Relaxed point defects in Sr2Zr3O8 (C2/m)

Each is one defect in a periodic cell, named by the atoms that it adds and removes. Nearby atoms may have rearranged, and its site needn't be the most stable one. Unless it was free, the lattice is the bulk crystal's, which may come from another functional.

One O vacancy (O39Sr10Zr15, charge +1, atomic moments summing to 0.3 μB), loosely relaxed in r2SCAN:
64
Lattice="-7.8644 -3.2905 5.1696 2.0556 -3.2905 10.25 -5.9281 9.8716 0.0297" pbc="T T T"
O -1.427 1.424 0.563
O -5.571 3.287 2.116
O -5.571 6.578 2.369
Zr -6.884 5.024 2.597
Zr -6.883 8.125 2.598
O -2.27 3.283 2.815
O -8.203 6.577 2.822
O -2.295 0.003 3.037
Sr -4.242 3.295 4.339
Sr -10.157 6.582 4.348
O -6.428 -1.862 4.602
O -0.519 -1.419 4.587
O -6.439 1.865 4.595
O -6.441 4.708 4.608
Zr -1.977 0.019 5.086
Zr -7.883 3.274 5.116
Zr -13.778 6.578 5.199
O -3.39 -1.423 5.716
O -3.385 1.425 5.712
O -9.297 1.872 5.75
O -9.31 4.717 5.744
O -3.385 5.165 5.697
Sr -5.572 -0.002 5.975
Sr -11.491 3.295 6
Sr -5.575 6.571 5.968
O -1.562 -0.03 7.227
O -7.49 -3.292 7.273
O -7.485 3.328 7.264
O -7.517 0.005 7.512
O -7.619 6.584 7.497
Zr -8.811 -1.567 7.724
Zr -2.803 -1.606 7.697
Zr -2.918 1.762 7.717
Zr -8.731 4.903 7.723
Zr -2.907 4.878 7.708
Zr -8.843 1.538 7.754
O -4.214 3.299 7.969
O -4.214 -0.02 8.18
O -10.142 3.309 8.206
O -4.243 6.582 8.192
Sr -6.225 -3.293 9.531
Sr -0.212 0.018 9.475
Sr -6.153 3.281 9.524
O -8.369 -1.879 9.75
O -2.427 -1.432 9.712
O -2.429 1.416 9.707
O -8.368 1.885 9.745
O -8.377 4.732 9.744
Zr -3.875 -0.005 10.28
Zr -9.825 3.303 10.311
O -5.312 -1.428 10.827
O -5.304 1.413 10.841
O -11.265 4.715 10.868
O -5.302 5.162 10.85
Sr -1.57 -3.29 11.079
Sr -7.509 0.006 11.106
O -9.455 3.298 12.391
O -3.531 -3.299 12.597
O -9.471 0.009 12.632
Zr -4.827 -1.742 12.827
Zr -4.849 -4.851 12.852
O -6.158 -3.285 13.067
O -6.172 0 13.317
O -10.288 1.874 14.883

One Zr vacancy (O40Sr10Zr14, charge -4), loosely relaxed in r2SCAN:
64
Lattice="-7.8644 -3.2905 5.1696 2.0556 -3.2905 10.25 -5.9281 9.8716 0.0297" pbc="T T T"
Zr -0.039 0.036 0.108
O -5.602 3.24 2.114
O -5.585 6.454 2.368
Zr -6.918 4.971 2.593
Zr -6.902 8.112 2.586
O -2.527 3.589 2.708
O -8.236 6.461 2.815
O -2.461 -0.415 3.108
Sr -4.206 3.306 4.302
Sr -10.151 6.654 4.345
O -6.413 -1.865 4.624
O -0.481 -1.488 4.582
O -6.423 1.873 4.604
O -6.406 4.706 4.603
Zr -1.89 0.055 5.01
Zr -7.856 3.302 5.216
O -3.388 1.428 5.693
O -9.287 1.927 5.717
O -9.295 4.773 5.717
O -3.379 5.196 5.683
O -3.396 -1.422 5.758
Sr -5.574 0.01 6.014
Sr -5.548 6.566 5.976
Sr -11.493 3.333 6.061
O -7.338 -3.724 7.182
O -7.48 3.454 7.249
O -1.584 0.008 7.264
O -7.489 6.623 7.49
O -7.255 0.376 7.613
Zr -2.856 -1.682 7.692
Zr -2.842 1.721 7.676
Zr -2.891 4.874 7.72
Zr -8.851 1.413 7.756
Zr -8.829 5.059 7.752
O -4.185 3.289 7.943
O -4.189 -3.229 7.986
O -4.196 0.027 8.199
O -10.177 3.466 8.235
O -4.189 6.54 8.161
Sr -6.28 -3.246 9.395
Sr -6.203 3.242 9.418
Sr -0.248 0.005 9.557
O -2.435 1.463 9.728
O -2.43 -1.405 9.754
O -8.418 1.925 9.794
O -8.342 4.77 9.771
O -8.294 -1.978 10.025
Zr -3.858 -0.005 10.268
Zr -9.819 3.351 10.285
O 0.561 -1.99 10.505
O -5.298 -1.434 10.83
O -5.317 1.405 10.811
O -5.329 5.077 10.809
O -11.288 4.761 10.893
Sr -7.501 -0.007 11.009
Sr -1.464 -3.239 11.154
O -9.442 3.35 12.389
O -3.563 -3.295 12.613
O -9.435 0.007 12.575
Zr -4.881 -4.864 12.885
Zr -4.87 -1.736 12.85
O -6.176 -3.289 13.148
O -6.185 -0.032 13.334
O -10.216 1.855 14.82

One Zr vacancy (O40Sr10Zr14, charge -3, atomic moments summing to 0.8 μB), loosely relaxed in r2SCAN:
64
Lattice="-7.8644 -3.2905 5.1696 2.0556 -3.2905 10.25 -5.9281 9.8716 0.0297" pbc="T T T"
Zr -0.04 0.057 0.116
O -5.581 3.246 2.121
O -5.567 6.458 2.383
Zr -6.905 4.989 2.593
Zr -6.893 8.119 2.592
O -2.468 3.526 2.721
O -8.231 6.464 2.807
O -2.451 -0.407 3.112
Sr -10.142 6.64 4.336
Sr -4.249 3.3 4.359
O -6.4 -1.858 4.616
O -0.471 -1.461 4.584
O -6.425 1.865 4.62
O -6.416 4.693 4.62
Zr -1.876 0.075 5.006
Zr -7.869 3.296 5.195
O -3.398 -1.422 5.747
O -3.401 1.429 5.689
O -9.309 1.913 5.736
O -9.29 4.755 5.728
O -3.372 5.193 5.676
Sr -5.504 -0.011 5.94
Sr -11.523 3.368 6.036
Sr -5.545 6.584 5.953
O -7.331 -3.715 7.184
O -1.596 0.015 7.267
O -7.5 3.353 7.265
O -7.485 6.601 7.479
O -7.343 0.266 7.605
Zr -2.852 -1.692 7.676
Zr -2.859 1.729 7.678
Zr -2.913 4.873 7.732
Zr -8.904 1.532 7.761
Zr -8.825 5.061 7.754
O -4.214 3.29 7.935
O -4.183 -3.252 7.98
O -4.223 0.016 8.188
O -10.161 3.397 8.226
O -4.193 6.559 8.155
Sr -6.272 -3.235 9.396
Sr -0.243 0.008 9.524
Sr -6.185 3.28 9.469
O -2.428 -1.4 9.733
O -2.445 1.464 9.724
O -8.404 1.911 9.766
O -8.343 4.761 9.764
O -8.301 -1.938 9.984
Zr -3.859 -0.006 10.267
Zr -9.813 3.353 10.313
O 0.584 -1.949 10.547
O -5.296 -1.43 10.838
O -5.316 1.404 10.817
O -5.327 5.105 10.818
O -11.266 4.762 10.879
Sr -7.509 -0.003 11.056
Sr -1.46 -3.222 11.16
O -9.442 3.34 12.388
O -3.549 -3.294 12.623
O -9.449 0.007 12.593
Zr -4.851 -1.741 12.845
Zr -4.877 -4.86 12.881
O -6.171 -3.284 13.128
O -6.178 -0.037 13.339
O -10.224 1.867 14.815

One interstitial Sr atom (O40Sr11Zr15, charge +2), loosely relaxed in r2SCAN:
66
Lattice="-7.8644 -3.2905 5.1696 2.0556 -3.2905 10.25 -5.9281 9.8716 0.0297" pbc="T T T"
O -1.374 1.43 0.613
Sr -3.828 1.366 1.847
O -5.54 3.191 2.125
O -5.587 6.572 2.439
Zr -6.879 5.024 2.628
Zr -6.936 8.14 2.588
O -2.3 3.181 2.825
O -8.201 6.564 2.79
O -2.225 0.031 3.065
Sr -10.112 6.601 4.315
Sr -4.294 3.393 4.53
O -6.346 -1.845 4.631
O -0.505 -1.411 4.569
O -6.494 1.899 4.627
O -6.463 4.722 4.637
Zr -1.9 0.023 5.155
Zr -7.909 3.305 5.218
Zr -7.615 -3.288 5.295
O -3.378 -1.391 5.671
O -3.385 1.437 5.684
O -9.379 4.708 5.713
O -3.383 5.236 5.747
O -9.379 1.883 5.769
Sr -5.576 0.064 5.941
Sr -5.564 6.625 5.903
Sr -11.568 3.27 5.997
O -1.62 0.014 7.247
O -7.423 -3.266 7.338
O -7.589 3.284 7.28
O -7.603 6.575 7.409
O -7.505 0.105 7.545
Zr -3.01 -1.7 7.644
Zr -2.924 1.747 7.702
Zr -2.946 4.871 7.73
Zr -8.999 4.992 7.698
Zr -8.629 -1.542 7.794
Zr -8.928 1.584 7.768
O -4.288 -3.263 7.922
O -4.264 3.301 7.902
O -4.273 -0.027 8.186
O -10.224 3.309 8.254
O -4.308 6.6 8.324
Sr -0.269 0.102 9.436
Sr -0.717 -3.401 9.536
Sr -6.155 -3.309 9.547
Sr -6.186 3.148 9.46
O -2.385 -1.472 9.719
O -2.5 1.41 9.713
O -8.326 4.731 9.675
O -8.309 -1.85 9.796
O -8.412 1.871 9.772
Zr -3.948 -0.017 10.25
Zr -9.753 3.355 10.367
O -5.092 5.078 10.795
O -5.357 -1.416 10.865
O -5.304 1.392 10.872
O -11.223 4.739 10.92
Sr -7.549 0.039 11.157
O -9.486 3.316 12.442
O -3.628 -3.227 12.741
O -9.506 0.016 12.658
Zr -4.864 -4.827 12.887
Zr -5.03 -1.711 12.893
O -6.252 -3.319 13.088
O -6.21 0.019 13.351
O -10.199 1.889 14.878

One interstitial Zr atom (O40Sr10Zr16, charge +4), loosely relaxed in r2SCAN:
66
Lattice="-7.8644 -3.2905 5.1696 2.0556 -3.2905 10.25 -5.9281 9.8716 0.0297" pbc="T T T"
O -1.308 1.694 0.477
O -5.594 3.221 2.098
O -5.601 6.599 2.325
Zr -6.875 5.025 2.579
Zr -6.915 8.136 2.617
Zr -0.993 1.675 2.668
O -2.208 3.297 2.86
O -8.188 6.562 2.873
O -2.268 0.069 3.068
Sr -4.165 3.31 4.319
Sr -10.117 6.552 4.383
O -0.435 -1.41 4.55
O -6.369 4.625 4.597
O -6.574 -1.604 4.692
O -6.556 1.595 4.688
Zr -7.864 -0.001 5.169
Zr -1.796 0.001 5.203
Zr -7.838 3.34 5.158
O -9.154 1.603 5.645
O -3.242 -1.449 5.661
O -3.245 1.482 5.701
O -9.316 4.61 5.702
O -3.336 5.156 5.719
Sr -5.106 0.002 5.996
Sr -11.538 3.318 5.983
Sr -5.566 6.553 5.951
O -7.549 -3.255 7.237
O -7.484 0 7.212
O -7.528 3.253 7.248
O -1.587 0.003 7.25
O -7.506 6.533 7.501
Zr -2.893 -1.814 7.69
Zr -2.915 1.812 7.726
Zr -2.916 4.884 7.719
Zr -8.818 4.986 7.727
O -4.222 -3.333 7.811
Zr -8.83 1.601 7.833
O -4.229 3.337 7.944
O -4.221 -0.005 8.165
O -10.145 3.216 8.197
O -4.205 6.617 8.198
Sr -6.128 -3.308 9.371
Sr -0.703 -0.003 9.42
Sr -6.167 3.317 9.495
O -8.271 -1.834 9.745
O -2.563 -1.483 9.714
O -8.398 4.713 9.727
O -2.565 1.448 9.755
O -8.339 1.858 9.767
Zr -4.012 -0.002 10.212
Zr -9.799 3.29 10.308
Zr -3.895 6.529 10.289
O -5.401 -1.457 10.841
O -11.261 4.722 10.849
O -5.366 5.245 10.849
O -5.372 1.408 10.866
Sr -1.642 -3.311 11.096
Sr -7.544 0.015 11.216
O -9.454 3.363 12.419
O -3.597 -3.298 12.557
Zr -4.813 -1.676 12.747
Zr -4.84 -4.893 12.752
O -9.45 0.04 12.775
O -6.121 -0.036 13.349
O -6.186 -3.292 13.375
O -10.282 1.969 14.914

One interstitial Zr atom (O40Sr10Zr16, charge +3, atomic moments summing to 0.8 μB), loosely relaxed in r2SCAN:
66
Lattice="-7.8644 -3.2905 5.1696 2.0556 -3.2905 10.25 -5.9281 9.8716 0.0297" pbc="T T T"
O -1.317 1.629 0.508
O -5.59 3.236 2.097
O -5.597 6.596 2.325
Zr -6.881 5.025 2.578
Zr -6.909 8.136 2.617
Zr -0.993 1.686 2.66
O -2.236 3.296 2.862
O -8.193 6.565 2.872
O -2.272 0.052 3.069
Sr -4.192 3.298 4.327
Sr -10.135 6.564 4.38
O -0.444 -1.415 4.559
O -6.377 4.647 4.596
O -6.555 -1.671 4.66
O -6.545 1.66 4.658
Zr -7.864 -0.001 5.168
Zr -1.822 -0.004 5.195
Zr -7.847 3.344 5.159
O -3.262 -1.452 5.671
O -3.267 1.47 5.699
O -9.172 1.67 5.676
O -9.318 4.639 5.71
O -3.341 5.153 5.709
Sr -5.18 -0.005 6.001
Sr -11.52 3.307 5.986
Sr -5.564 6.555 5.958
O -7.541 -3.276 7.245
O -1.59 0.002 7.246
O -7.511 0 7.287
O -7.525 3.278 7.256
O -7.506 6.543 7.508
Zr -2.893 -1.803 7.697
Zr -2.914 1.801 7.72
Zr -2.912 4.877 7.711
Zr -8.822 4.993 7.736
O -4.224 -3.321 7.837
Zr -8.837 1.593 7.821
O -4.229 3.327 7.938
O -4.217 -0.003 8.171
O -10.149 3.237 8.205
O -4.209 6.592 8.19
Sr -6.138 -3.305 9.388
Sr -0.626 0.003 9.415
Sr -6.17 3.315 9.488
O -2.54 -1.472 9.718
O -2.544 1.45 9.746
O -8.393 4.717 9.738
O -8.285 -1.846 9.752
O -8.34 1.863 9.766
Zr -3.984 0.003 10.222
Zr -9.8 3.29 10.307
Zr -3.888 6.526 10.287
O -5.386 -1.446 10.833
O -11.259 4.717 10.849
O -5.362 1.414 10.857
O -5.357 5.223 10.851
Sr -1.614 -3.3 11.089
Sr -7.533 0.012 11.197
O -9.451 3.343 12.41
O -3.571 -3.297 12.554
O -9.447 0.028 12.749
Zr -4.835 -4.884 12.764
Zr -4.814 -1.687 12.756
O -6.16 -3.291 13.298
O -6.13 -0.015 13.34
O -10.281 1.941 14.905

O in place of one Sr atom (O41Sr9Zr15, charge +2, atomic moments summing to 1.7 μB), loosely relaxed in r2SCAN:
65
Lattice="-7.8644 -3.2905 5.1696 2.0556 -3.2905 10.25 -5.9281 9.8716 0.0297" pbc="T T T"
O -1.436 1.434 0.547
O -5.542 3.315 2.158
O -5.586 6.533 2.316
Zr -6.931 5.026 2.609
Zr -6.837 8.133 2.58
O -8.237 6.567 2.667
O -2.286 3.249 2.761
O -2.318 -0.049 2.993
Sr -4.213 3.341 4.348
Sr -10.121 6.6 4.296
O -6.428 -1.786 4.58
O -0.789 -1.589 4.578
O -6.43 1.891 4.614
O -6.497 4.755 4.611
Zr -2.035 -0.041 5.042
Zr -7.895 3.3 5.128
O -3.46 1.405 5.722
O -9.296 1.874 5.72
O -3.46 5.336 5.672
O -3.54 -1.456 5.81
O -9.322 4.747 5.789
Sr -5.594 0.029 6.044
Sr -11.487 3.382 6.006
Sr -5.701 6.625 5.984
O -7.546 -3.32 7.197
O -1.604 -0.063 7.226
O -7.475 3.309 7.263
O -7.519 -0.028 7.532
Zr -2.926 1.804 7.647
O -7.722 6.6 7.555
Zr -2.868 -1.544 7.72
Zr -8.875 1.461 7.682
Zr -2.971 4.926 7.682
Zr -8.767 -1.633 7.764
Zr -8.711 4.847 7.762
O -4.237 3.337 7.931
O -4.248 6.715 8.116
O -4.185 0.073 8.24
O -10.103 3.237 8.212
O -4.461 -3.616 8.605
Sr -0.172 0.013 9.427
Sr -6.123 3.189 9.54
O -5.273 -3.687 9.683
O -2.359 1.514 9.68
O -8.358 1.778 9.744
O -8.609 -1.853 9.779
O -2.42 -1.408 9.758
O -8.274 4.618 9.769
Zr 1.993 -3.285 10.239
Zr -3.672 0.102 10.308
Zr -9.668 3.166 10.263
O -11.126 5.011 10.435
O -5.325 -1.244 10.817
O -5.28 5.136 10.768
O -5.342 1.248 10.85
Sr -1.532 -3.311 11.053
Sr -7.532 -0.135 11.076
O -9.516 3.425 12.333
O -3.513 -3.248 12.539
O -9.532 0.094 12.513
Zr -4.803 -4.791 12.945
Zr -4.776 -1.701 12.889
O -6.119 -3.237 13.056
O -6.18 -0.022 13.334
O -10.286 1.943 14.8

O in place of one Sr atom (O41Sr9Zr15, charge -2), loosely relaxed in r2SCAN:
65
Lattice="-7.8644 -3.2905 5.1696 2.0556 -3.2905 10.25 -5.9281 9.8716 0.0297" pbc="T T T"
O -1.448 1.433 0.515
O -5.516 3.324 2.126
O -5.554 6.607 2.393
Zr -6.892 5.047 2.575
O -8.22 6.563 2.644
Zr -6.837 8.188 2.585
O -2.272 3.315 2.68
O -2.267 -0.014 3.03
Sr -4.175 3.3 4.297
Sr -10.095 6.63 4.361
O -0.097 -1.098 4.534
O -6.39 -1.865 4.59
O -6.359 1.909 4.596
O -6.381 4.752 4.594
O -7.227 7.882 4.736
Zr -1.98 0.035 5.144
Zr -7.797 3.314 5.165
O -3.418 1.426 5.727
O -9.255 1.896 5.7
O -9.253 4.73 5.707
O -3.319 5.139 5.688
O -3.539 -1.332 5.762
Sr -5.461 6.641 5.948
Sr -5.585 0.023 5.991
Sr -11.454 3.324 6.017
O -7.548 -3.242 7.181
O -1.569 0.008 7.201
O -7.455 3.29 7.244
O -7.496 0.012 7.507
O -7.474 6.608 7.512
Zr -2.954 -1.745 7.697
Zr -8.765 -1.574 7.744
Zr -8.819 1.568 7.721
Zr -2.885 1.739 7.729
Zr -8.804 5.061 7.728
O -4.166 -3.313 7.835
O -4.173 3.314 7.977
O -4.204 0.052 8.209
O -10.109 3.276 8.205
O -4.19 6.577 8.156
Sr -0.241 0.019 9.452
Sr -6.156 3.288 9.491
O -2.413 -1.422 9.702
O -2.382 1.446 9.725
O -8.323 1.853 9.728
O -8.311 4.715 9.735
O -8.666 -1.66 9.759
Zr -3.851 -0.021 10.292
Zr -9.77 3.317 10.303
O -5.255 1.442 10.811
O -5.27 5.148 10.832
O -5.27 -1.353 10.897
O -11.161 4.659 10.918
Sr -1.536 -3.282 11.053
Sr -7.446 -0.049 11.062
O -9.377 3.27 12.407
O -3.479 -3.271 12.595
O -9.412 -0.004 12.633
Zr -4.803 -4.824 12.816
Zr -4.817 -1.722 12.825
Zr -10.701 1.572 12.873
O -6.097 -3.28 13.177
O -6.128 0.023 13.323
O -10.25 1.885 14.88
Zr -5.792 -6.545 15.396

O in place of one Sr atom (O41Sr9Zr15, charge -4), loosely relaxed in r2SCAN:
65
Lattice="-7.8644 -3.2905 5.1696 2.0556 -3.2905 10.25 -5.9281 9.8716 0.0297" pbc="T T T"
O -1.482 1.471 0.463
O -5.501 3.35 2.063
O -5.594 6.578 2.22
Zr -6.881 5.046 2.533
Zr -6.887 8.208 2.54
Zr -0.984 1.638 2.56
O -8.22 6.576 2.743
O -2.295 3.249 2.767
O -2.274 -0.016 2.952
Sr -4.201 3.283 4.315
O -0.545 -1.495 4.435
Sr -10.147 6.599 4.384
O -6.359 -1.829 4.552
O -6.308 1.885 4.563
O -6.436 4.748 4.562
Zr -7.816 3.236 5.115
Zr -1.624 -0.025 5.404
O -9.271 1.812 5.645
O -9.282 4.626 5.627
O -3.321 -1.376 5.694
O -3.326 1.421 5.72
O -3.445 5.141 5.698
Sr -11.486 3.305 5.919
Sr -5.434 -0.013 5.957
Sr -5.654 6.752 6.024
O -1.047 -1.243 7.029
O -7.565 -3.277 7.145
O -1.038 1.181 7.06
O -7.509 3.175 7.21
O -7.508 -0.043 7.391
O -4.199 -3.421 7.599
Zr -2.826 -1.923 7.654
Zr -8.823 1.463 7.677
Zr -2.795 1.881 7.665
Zr -8.928 4.881 7.701
Zr -3.003 4.968 7.736
O -7.48 6.207 7.691
O -4.251 3.373 7.95
O -4.002 0.013 8.082
O -4.233 6.719 8.15
O -10.198 3.15 8.174
Sr -0.248 -0.01 9.184
Sr -6.23 3.276 9.457
O -8.393 -1.834 9.641
O -2.435 -1.471 9.669
O -2.396 1.45 9.687
O -8.392 1.764 9.71
O -8.424 4.609 9.746
Zr -3.855 -0.012 10.176
Zr -9.856 3.228 10.287
O -5.32 5.184 10.705
O -5.238 -1.358 10.833
O -5.285 1.424 10.764
Sr -1.525 -3.332 10.948
O -11.208 4.652 10.871
Sr -7.567 -0.191 11.181
O -9.429 3.306 12.377
O -3.433 -3.267 12.505
Zr -4.779 -4.805 12.749
Zr -4.742 -1.704 12.752
O -9.448 0.332 12.754
O -6.016 -3.233 13.13
O -6.103 -0.033 13.285
O -10.327 1.943 14.91
Zr -5.825 -6.469 15.382

O in place of one Sr atom (O41Sr9Zr15, charge +1, atomic moments summing to 0.9 μB), loosely relaxed in r2SCAN:
65
Lattice="-7.8644 -3.2905 5.1696 2.0556 -3.2905 10.25 -5.9281 9.8716 0.0297" pbc="T T T"
O -1.443 1.422 0.549
O -5.545 3.342 2.155
O -5.558 6.575 2.384
Zr -6.908 5.051 2.583
Zr -6.829 8.152 2.618
O -8.215 6.6 2.74
O -2.284 3.256 2.753
O -2.313 -0.025 3.003
Sr -4.228 3.332 4.347
Sr -10.12 6.589 4.313
O -6.426 -1.822 4.603
O -0.758 -1.539 4.609
O -6.431 1.91 4.61
O -6.493 4.755 4.622
Zr -2.038 -0.007 5.059
Zr -7.873 3.286 5.101
O -3.461 1.41 5.73
O -9.301 1.868 5.718
O -3.44 5.332 5.663
O -3.528 -1.445 5.79
O -9.353 4.73 5.782
Sr -5.59 0.04 6.009
Sr -11.514 3.332 5.992
Sr -5.684 6.626 5.969
O -7.544 -3.302 7.2
O -1.618 -0.051 7.235
O -7.484 3.311 7.256
O -7.504 -0.022 7.528
O -7.729 6.589 7.52
Zr -2.872 -1.552 7.724
Zr -8.866 1.467 7.675
Zr -2.918 1.808 7.685
Zr -8.731 4.845 7.732
Zr -2.941 4.903 7.667
Zr -8.761 -1.623 7.764
O -4.235 3.35 7.915
O -4.245 6.682 8.121
O -4.221 0.046 8.214
O -10.106 3.223 8.21
O -4.47 -3.63 8.581
Sr -0.23 0.004 9.463
Sr -6.12 3.246 9.504
O -5.328 -3.727 9.621
O -2.42 -1.4 9.731
O -2.405 1.478 9.666
O -8.336 1.786 9.737
O -8.601 -1.822 9.778
O -8.273 4.633 9.753
Zr -3.844 0.032 10.321
Zr -9.647 3.17 10.258
Zr -3.942 6.567 10.272
O -11.119 5.013 10.425
O -5.297 1.427 10.839
O -5.292 5.139 10.798
O -5.23 -1.363 10.876
Sr -7.438 -0.13 11.048
Sr -1.559 -3.302 11.068
O -9.505 3.412 12.334
O -9.498 0.076 12.512
O -3.506 -3.28 12.606
Zr -4.809 -1.713 12.806
Zr -4.806 -4.802 12.969
O -6.128 -3.275 13.107
O -6.181 0.01 13.315
O -10.294 1.918 14.802

O in place of one Sr atom (O41Sr9Zr15, charge -1, atomic moments summing to 0.9 μB), loosely relaxed in r2SCAN:
65
Lattice="-7.8644 -3.2905 5.1696 2.0556 -3.2905 10.25 -5.9281 9.8716 0.0297" pbc="T T T"
O -1.417 1.434 0.533
O -5.534 3.358 2.117
O -5.559 6.628 2.375
Zr -6.858 8.2 2.481
Zr -6.87 5.041 2.587
O -2.253 3.28 2.714
O -8.213 6.6 2.709
O -2.241 -0.038 3.033
Sr -4.197 3.329 4.279
Sr -10.114 6.616 4.362
O -6.374 -1.854 4.589
O -0.11 -1.276 4.616
O -6.364 1.913 4.598
O -6.382 4.75 4.595
O -7.205 7.824 4.762
Zr -2.068 0.136 5.14
Zr -7.81 3.307 5.173
O -3.488 -1.335 5.712
O -3.444 1.469 5.712
O -9.259 1.883 5.704
O -9.257 4.728 5.704
O -3.315 5.132 5.699
Sr -5.591 0.032 5.98
Sr -11.455 3.329 6.007
Sr -5.452 6.544 6.031
O -7.54 -3.28 7.188
O -1.584 0.034 7.176
O -7.467 3.289 7.246
O -7.477 0.012 7.522
O -7.478 6.61 7.53
Zr -2.933 -1.74 7.702
Zr -8.725 -1.576 7.738
Zr -8.827 1.562 7.728
Zr -8.827 5.066 7.722
O -4.172 -3.285 7.806
Zr -2.892 1.754 7.767
O -4.166 3.331 7.98
O -4.206 0.055 8.192
O -10.116 3.273 8.196
O -4.167 6.578 8.166
Sr -0.238 0.014 9.445
Sr -6.175 3.284 9.452
O -2.425 -1.4 9.693
O -2.398 1.451 9.727
O -8.335 1.854 9.726
O -8.327 4.72 9.727
O -8.591 -1.731 9.771
Zr -3.886 -0.014 10.284
Zr -9.777 3.319 10.295
O -5.281 1.461 10.826
O -5.271 5.148 10.793
O -5.272 -1.352 10.897
O -11.178 4.652 10.918
Sr -1.552 -3.265 11.039
Sr -7.443 -0.034 11.074
O -9.374 3.279 12.398
O -3.478 -3.253 12.592
O -9.404 -0.013 12.643
Zr -4.789 -4.813 12.797
Zr -4.828 -1.716 12.835
Zr -10.671 1.572 12.873
O -6.091 -3.281 13.181
O -6.126 0.038 13.324
O -10.236 1.896 14.882
Zr -5.757 -6.521 15.372

O in place of one Sr atom (O41Sr9Zr15, charge -3, atomic moments summing to 0.9 μB), loosely relaxed in r2SCAN:
65
Lattice="-7.8644 -3.2905 5.1696 2.0556 -3.2905 10.25 -5.9281 9.8716 0.0297" pbc="T T T"
O -1.47 1.437 0.466
O -5.504 3.336 2.072
O -5.583 6.574 2.235
Zr -6.882 5.043 2.542
Zr -6.866 8.191 2.539
O -2.279 3.259 2.723
O -8.209 6.579 2.744
O -2.255 -0.011 3.003
Sr -4.184 3.282 4.298
Sr -10.132 6.596 4.368
O -0.575 -1.514 4.458
O -6.365 -1.868 4.556
O -6.317 1.895 4.568
O -6.419 4.754 4.563
Zr -7.805 3.262 5.124
Zr -1.698 -0.014 5.279
O -9.28 4.649 5.638
O -3.346 -1.377 5.695
O -3.353 1.404 5.717
O -9.261 1.838 5.659
O -3.412 5.151 5.671
Sr -5.48 -0.014 5.925
Sr -11.473 3.295 5.936
Sr -5.592 6.733 5.982
O -7.558 -3.287 7.141
O -1.057 -1.078 7.067
O -1.058 1.016 7.081
O -7.492 3.215 7.215
O -7.495 -0.028 7.398
O -7.504 6.354 7.565
O -4.215 -3.403 7.672
Zr -2.923 -1.881 7.668
Zr -8.809 -1.632 7.707
Zr -8.814 1.49 7.684
Zr -2.892 1.841 7.679
Zr -8.889 4.925 7.69
Zr -2.94 4.937 7.695
O -4.244 3.362 7.94
O -4.062 0.009 8.099
O -4.216 6.663 8.134
O -10.168 3.19 8.168
Sr -0.235 -0.003 9.305
Sr -6.216 3.269 9.463
O -8.444 -1.785 9.653
O -2.446 -1.468 9.672
O -2.418 1.44 9.684
O -8.372 1.788 9.709
O -8.384 4.649 9.718
Zr -3.861 -0.027 10.224
Zr -9.833 3.259 10.27
O -5.325 5.168 10.724
O -5.298 1.412 10.777
O -5.25 -1.375 10.853
O -11.188 4.661 10.879
Sr -1.532 -3.32 10.989
Sr -7.511 -0.16 11.134
O -9.409 3.28 12.369
O -3.44 -3.275 12.543
O -9.464 0.19 12.661
Zr -4.783 -4.814 12.768
Zr -4.767 -1.723 12.777
O -6.029 -3.26 13.169
O -6.109 -0.024 13.294
O -10.305 1.9 14.872
Zr -5.822 -6.525 15.367

O in place of one Sr atom (O41Sr9Zr15, charge +3, atomic moments summing to 2.5 μB), loosely relaxed in r2SCAN:
65
Lattice="-7.8644 -3.2905 5.1696 2.0556 -3.2905 10.25 -5.9281 9.8716 0.0297" pbc="T T T"
O -1.45 1.449 0.536
O -5.537 3.336 2.158
O -5.578 6.545 2.333
Zr -6.916 5.039 2.645
Zr -6.808 8.152 2.553
O -8.196 6.611 2.777
O -2.251 3.204 2.897
O -2.325 -0.039 2.979
Sr -10.164 6.545 4.288
Sr -4.248 3.366 4.381
O -6.437 -1.797 4.581
O -0.669 -1.43 4.581
O -6.431 1.887 4.618
O -6.509 4.749 4.643
Zr -2.168 -0.127 5.03
Zr -7.907 3.276 5.133
O -3.42 1.412 5.673
O -9.304 1.832 5.744
O -3.465 5.355 5.669
O -3.557 -1.485 5.785
O -9.338 4.712 5.782
Sr -5.624 0.033 6.037
Sr -11.496 3.359 6.009
Sr -5.704 6.662 5.977
O -7.543 -3.286 7.166
O -1.653 -0.087 7.205
O -7.486 3.283 7.265
O -7.526 -0.054 7.524
O -7.747 6.6 7.537
Zr -2.913 1.802 7.642
Zr -8.789 -1.641 7.675
Zr -8.863 1.459 7.705
Zr -8.717 4.835 7.749
Zr -2.983 4.914 7.658
Zr -2.894 -1.563 7.751
O -4.242 3.319 7.885
O -4.261 6.714 8.112
O -4.199 0.084 8.231
O -10.101 3.217 8.215
O -4.446 -3.62 8.611
Sr -0.176 0.019 9.38
Sr -6.113 3.214 9.5
O -5.236 -3.683 9.697
O -2.36 1.518 9.658
O -8.332 1.787 9.744
O -8.55 -1.932 9.833
O -2.438 -1.396 9.754
O -8.271 4.619 9.753
Zr -3.923 6.579 10.224
Zr -3.693 0.134 10.31
Zr -9.657 3.166 10.265
O -11.097 5.016 10.438
O -5.311 -1.229 10.829
O -5.275 5.135 10.785
O -5.338 1.311 10.876
Sr -1.555 -3.321 11.04
Sr -7.507 -0.084 11.106
O -9.512 3.409 12.334
O -9.528 0.091 12.5
O -3.503 -3.251 12.558
Zr -4.793 -4.795 12.937
Zr -4.761 -1.694 12.894
O -6.101 -3.234 13.049
O -6.18 -0.008 13.336
O -10.314 1.92 14.794
